Relaxed crystal structures

NdPd2O4 (I41/a), relaxed in r2SCAN:
{"group": "I4_1/a", "origin": 2, "cell": {"a": 5.87, "c": 10.19}, "sites": [["Nd", "4a", 0, 0.25, 0.125], ["Pd", "8d", 0, 0, 0.5], ["O", "16f", 0.1496, 0.0492, 0.3243]]}

PbPd2O4 (I41/a), relaxed in PBEsol:
{"group": "I4_1/a", "origin": 2, "cell": {"a": 5.832, "c": 10.014}, "sites": [["Pb", "4a", 0, 0.25, 0.125], ["Pd", "8d", 0, 0, 0.5], ["O", "16f", 0.1596, 0.05, 0.3267]]}

Sm2CuO4 (I4/mmm), relaxed in r2SCAN:
{"group": "I4/mmm", "cell": {"a": 3.906, "c": 12.004}, "sites": [["Sm", "4e", 0, 0, 0.3504], ["Cu", "2a", 0, 0, 0], ["O", "4c", 0, 0.5, 0], ["O", "4d", 0, 0.5, 0.25]]}
